Relaxed structures from a DFT study of octafluorocyclobutane adsorbed on Si(100)-(2×1), with one OH and one H on each dimer, and every OH on the same side of the row

They can include metastable forms and reference structures, such as a clean host or a free molecule. Learned potentials proposed many of the starting structures, and made any amorphous part.

A slab (C4F8H24O4Si56), relaxed in r2SCAN+rVV10 with the first 32 atoms held:
96
Lattice="10.8715 0 0 0 10.8715 0 0 0 32" pbc="T T F"
H 0.806 0.806 5.006
H 6.239 0.804 5
H 1.912 1.912 5.006
H 7.35 1.914 5
H 3.524 3.524 5.006
H 8.957 3.522 5
H 4.63 4.63 5.006
H 10.068 4.632 5
H 0.804 6.239 5
H 6.242 6.242 5.006
H 7.348 7.348 5.006
H 1.914 7.35 5
H 3.522 8.957 5
H 8.959 8.959 5.006
H 4.632 10.068 5
H 10.066 10.066 5.006
Si 0 0 5.928
Si 5.436 0 5.928
Si 2.718 2.718 5.928
Si 8.154 2.718 5.928
Si 0 5.436 5.928
Si 5.436 5.436 5.928
Si 2.718 8.154 5.928
Si 8.154 8.154 5.928
Si 4.077 1.359 7.287
Si 9.513 1.359 7.287
Si 1.359 4.077 7.287
Si 6.795 4.077 7.287
Si 4.077 6.795 7.287
Si 9.513 6.795 7.287
Si 1.359 9.513 7.287
Si 6.795 9.513 7.287
Si 8.132 0.024 8.642
Si 5.459 2.706 8.645
Si 10.848 2.739 8.643
Si 8.167 5.411 8.644
Si 2.698 5.46 8.645
Si 0.031 8.135 8.642
Si 5.412 8.175 8.645
Si 2.736 10.842 8.643
Si 1.35 1.348 9.918
Si 4.085 4.092 9.93
Si 6.779 6.783 9.927
Si 9.524 9.519 9.914
Si 6.796 1.366 10.075
Si 9.506 4.074 10.076
Si 1.371 6.804 10.082
Si 4.069 9.504 10.082
Si 2.743 2.688 11.21
Si 8.187 8.123 11.203
Si 10.867 0 11.263
Si 5.421 5.451 11.29
Si 8.152 2.716 11.487
Si 0.005 5.436 11.452
Si 2.729 8.147 11.51
Si 5.436 10.87 11.456
Si 1.435 3.984 12.647
Si 6.882 9.42 12.638
Si 4.015 1.416 12.725
Si 6.726 4.144 12.74
Si 9.457 6.853 12.719
Si 1.29 9.583 12.74
Si 9.57 1.292 12.762
Si 4.138 6.735 12.828
Si 2.205 0.519 13.934
Si 0.51 2.245 13.936
Si 4.932 3.21 13.943
Si 3.171 4.873 13.948
Si 7.669 5.932 13.941
Si 10.366 8.65 13.939
Si 8.623 10.33 13.922
Si 6.001 7.682 13.956
H 2.556 0.185 15.345
H 5.282 2.839 15.349
H 8.045 5.58 15.344
H 10.71 8.284 15.346
O 7.969 10.602 15.438
O 0.088 2.729 15.468
O 2.486 5.071 15.457
O 5.733 8.248 15.5
H 6.287 9.005 15.733
H 0.647 3.429 15.828
F 2.886 8.228 16
H 8.502 0.228 16.066
H 3.051 5.421 16.152
F 4.044 9.777 17.056
F 4.485 6.382 17.167
C 3.403 8.619 17.172
C 4.191 7.468 17.898
F 1.059 8.498 17.933
C 2.33 8.587 18.322
F 2.252 6.183 18.525
F 5.281 7.906 18.527
C 2.971 7.265 18.867
F 2.482 9.606 19.177
F 3.252 7.238 20.167

A slab (C4F8H24O4Si56), relaxed in r2SCAN+rVV10 with the first 32 atoms held:
96
Lattice="10.8715 0 0 0 10.8715 0 0 0 32" pbc="T T F"
H 0.806 0.806 5.006
H 6.239 0.804 5
H 1.912 1.912 5.006
H 7.35 1.914 5
H 3.524 3.524 5.006
H 8.957 3.522 5
H 4.63 4.63 5.006
H 10.068 4.632 5
H 0.804 6.239 5
H 6.242 6.242 5.006
H 7.348 7.348 5.006
H 1.914 7.35 5
H 3.522 8.957 5
H 8.959 8.959 5.006
H 4.632 10.068 5
H 10.066 10.066 5.006
Si 0 0 5.928
Si 5.436 0 5.928
Si 2.718 2.718 5.928
Si 8.154 2.718 5.928
Si 0 5.436 5.928
Si 5.436 5.436 5.928
Si 2.718 8.154 5.928
Si 8.154 8.154 5.928
Si 4.077 1.359 7.287
Si 9.513 1.359 7.287
Si 1.359 4.077 7.287
Si 6.795 4.077 7.287
Si 4.077 6.795 7.287
Si 9.513 6.795 7.287
Si 1.359 9.513 7.287
Si 6.795 9.513 7.287
Si 8.132 0.024 8.642
Si 5.459 2.703 8.644
Si 10.848 2.739 8.643
Si 8.17 5.412 8.644
Si 2.697 5.461 8.643
Si 0.028 8.135 8.643
Si 5.412 8.175 8.644
Si 2.737 10.845 8.644
Si 1.351 1.35 9.922
Si 4.082 4.089 9.925
Si 6.783 6.787 9.926
Si 9.519 9.518 9.918
Si 6.795 1.362 10.075
Si 9.508 4.073 10.076
Si 1.37 6.804 10.08
Si 4.073 9.506 10.083
Si 2.737 2.696 11.216
Si 8.176 8.132 11.215
Si 5.427 5.443 11.276
Si 10.869 10.867 11.261
Si 8.154 2.712 11.482
Si 0.007 5.436 11.454
Si 2.728 8.149 11.503
Si 5.439 10.868 11.464
Si 4.014 1.421 12.721
Si 1.434 3.991 12.666
Si 6.729 4.139 12.734
Si 9.457 6.853 12.713
Si 6.876 9.422 12.672
Si 1.294 9.582 12.743
Si 9.57 1.286 12.755
Si 4.141 6.728 12.799
Si 2.204 0.528 13.928
Si 0.502 2.24 13.934
Si 4.935 3.21 13.941
Si 3.186 4.885 13.948
Si 7.672 5.927 13.933
Si 10.369 8.644 13.936
Si 8.633 10.331 13.937
Si 5.985 7.658 13.955
H 2.556 0.217 15.34
H 5.29 2.836 15.345
H 8.047 5.572 15.335
H 10.708 8.259 15.34
O 0.056 2.693 15.47
O 2.548 5.135 15.469
O 5.652 8.147 15.515
O 8.027 10.619 15.468
F 2.861 8.411 15.846
H 6.279 8.801 15.85
H 0.619 3.366 15.871
H 8.577 0.269 16.06
H 3.094 5.599 16.11
F 4.413 10.4 16.931
C 3.093 8.364 17.152
F 1.132 9.765 17.358
F 3.393 7.102 17.525
C 4.118 9.393 17.759
C 1.961 8.976 18.055
F 5.235 8.868 18.262
F 1.263 8.103 18.78
C 3.044 9.802 18.834
F 2.805 0.236 18.942
F 3.309 9.278 20.038

A slab (C4F8H24O4Si56), relaxed in r2SCAN+rVV10 with the first 32 atoms held:
96
Lattice="10.8715 0 0 0 10.8715 0 0 0 32" pbc="T T F"
H 0.806 0.806 5.006
H 6.239 0.804 5
H 1.912 1.912 5.006
H 7.35 1.914 5
H 3.524 3.524 5.006
H 8.957 3.522 5
H 4.63 4.63 5.006
H 10.068 4.632 5
H 0.804 6.239 5
H 6.242 6.242 5.006
H 7.348 7.348 5.006
H 1.914 7.35 5
H 3.522 8.957 5
H 8.959 8.959 5.006
H 4.632 10.068 5
H 10.066 10.066 5.006
Si 0 0 5.928
Si 5.436 0 5.928
Si 2.718 2.718 5.928
Si 8.154 2.718 5.928
Si 0 5.436 5.928
Si 5.436 5.436 5.928
Si 2.718 8.154 5.928
Si 8.154 8.154 5.928
Si 4.077 1.359 7.287
Si 9.513 1.359 7.287
Si 1.359 4.077 7.287
Si 6.795 4.077 7.287
Si 4.077 6.795 7.287
Si 9.513 6.795 7.287
Si 1.359 9.513 7.287
Si 6.795 9.513 7.287
Si 8.133 0.026 8.643
Si 5.464 2.7 8.642
Si 10.847 2.74 8.645
Si 8.172 5.409 8.645
Si 2.696 5.459 8.642
Si 0.023 8.139 8.645
Si 5.413 8.175 8.643
Si 2.734 10.847 8.644
Si 1.347 1.351 9.925
Si 4.084 4.083 9.917
Si 6.787 6.787 9.922
Si 9.518 9.525 9.926
Si 6.806 1.369 10.08
Si 9.509 4.072 10.083
Si 1.359 6.797 10.075
Si 4.073 9.509 10.077
Si 2.74 2.696 11.214
Si 8.173 8.134 11.218
Si 10.864 0.007 11.276
Si 5.434 5.432 11.261
Si 5.444 0.001 11.454
Si 8.165 2.715 11.504
Si 0.002 5.433 11.465
Si 2.718 8.147 11.481
Si 4.022 1.418 12.712
Si 1.44 3.986 12.672
Si 6.73 4.148 12.743
Si 9.45 6.858 12.723
Si 6.87 9.43 12.669
Si 1.293 9.574 12.733
Si 9.579 1.293 12.799
Si 4.133 6.722 12.754
Si 2.24 0.489 13.93
Si 4.934 3.209 13.937
Si 3.197 4.896 13.937
Si 7.637 5.968 13.928
Si 5.935 7.679 13.933
Si 10.371 8.647 13.943
Si 0.554 2.22 13.955
Si 8.624 10.325 13.951
H 2.614 0.136 15.333
H 5.273 2.823 15.34
H 7.984 5.664 15.343
H 10.727 8.274 15.346
O 0.229 2.704 15.517
O 2.59 5.185 15.467
O 5.484 8.129 15.469
O 7.991 10.582 15.472
F 8.305 3.011 15.822
H 0.857 3.357 15.851
H 6.046 8.8 15.875
H 8.536 0.184 16.107
H 3.137 5.712 16.058
F 9.906 4.992 16.838
C 8.548 2.982 17.127
F 6.547 4.339 17.319
F 8.851 1.727 17.514
C 9.577 4.029 17.702
C 7.419 3.611 18.026
F 10.675 3.505 18.248
C 8.495 4.499 18.745
F 8.242 5.808 18.748
F 6.769 2.75 18.809
F 8.763 4.077 19.986

A slab (C4F8H24O4Si56), relaxed in r2SCAN+rVV10 with the first 32 atoms held:
96
Lattice="10.8715 0 0 0 10.8715 0 0 0 32" pbc="T T F"
H 0.806 0.806 5.006
H 6.239 0.804 5
H 1.912 1.912 5.006
H 7.35 1.914 5
H 3.524 3.524 5.006
H 8.957 3.522 5
H 4.63 4.63 5.006
H 10.068 4.632 5
H 0.804 6.239 5
H 6.242 6.242 5.006
H 7.348 7.348 5.006
H 1.914 7.35 5
H 3.522 8.957 5
H 8.959 8.959 5.006
H 4.632 10.068 5
H 10.066 10.066 5.006
Si 0 0 5.928
Si 5.436 0 5.928
Si 2.718 2.718 5.928
Si 8.154 2.718 5.928
Si 0 5.436 5.928
Si 5.436 5.436 5.928
Si 2.718 8.154 5.928
Si 8.154 8.154 5.928
Si 4.077 1.359 7.287
Si 9.513 1.359 7.287
Si 1.359 4.077 7.287
Si 6.795 4.077 7.287
Si 4.077 6.795 7.287
Si 9.513 6.795 7.287
Si 1.359 9.513 7.287
Si 6.795 9.513 7.287
Si 8.132 0.025 8.643
Si 5.46 2.706 8.645
Si 10.847 2.74 8.643
Si 8.167 5.411 8.644
Si 2.697 5.461 8.645
Si 0.031 8.136 8.642
Si 5.411 8.175 8.645
Si 2.736 10.842 8.643
Si 1.35 1.348 9.918
Si 4.086 4.093 9.93
Si 6.779 6.784 9.927
Si 9.524 9.521 9.915
Si 6.797 1.367 10.076
Si 9.505 4.074 10.076
Si 1.371 6.805 10.082
Si 4.069 9.505 10.083
Si 2.744 2.688 11.208
Si 8.187 8.123 11.202
Si 10.866 0.002 11.266
Si 5.42 5.453 11.292
Si 5.436 -0.001 11.456
Si 8.153 2.717 11.488
Si 0.004 5.438 11.451
Si 2.729 8.148 11.512
Si 1.435 3.984 12.643
Si 6.882 9.42 12.636
Si 4.015 1.417 12.725
Si 6.727 4.146 12.741
Si 9.457 6.853 12.72
Si 1.291 9.585 12.742
Si 9.57 1.294 12.767
Si 4.138 6.737 12.831
Si 2.206 0.521 13.937
Si 0.513 2.249 13.938
Si 4.932 3.211 13.942
Si 3.169 4.872 13.947
Si 7.668 5.935 13.943
Si 10.366 8.651 13.939
Si 8.622 10.329 13.922
Si 6.001 7.686 13.958
H 2.561 0.189 15.347
H 5.281 2.84 15.348
H 8.046 5.581 15.344
H 10.71 8.284 15.347
O 7.965 10.596 15.439
O 0.1 2.744 15.469
O 2.481 5.058 15.457
O 5.731 8.259 15.5
H 6.291 9.013 15.731
H 0.662 3.449 15.816
F 2.882 8.223 16.012
H 8.498 0.218 16.069
H 3.049 5.393 16.157
F 4.033 9.765 17.086
F 4.498 6.373 17.153
C 3.398 8.603 17.188
C 4.193 7.446 17.9
F 1.055 8.465 17.948
C 2.325 8.548 18.338
F 2.257 6.14 18.494
F 5.277 7.882 18.54
C 2.97 7.219 18.861
F 2.476 9.553 19.212
F 3.245 7.167 20.161
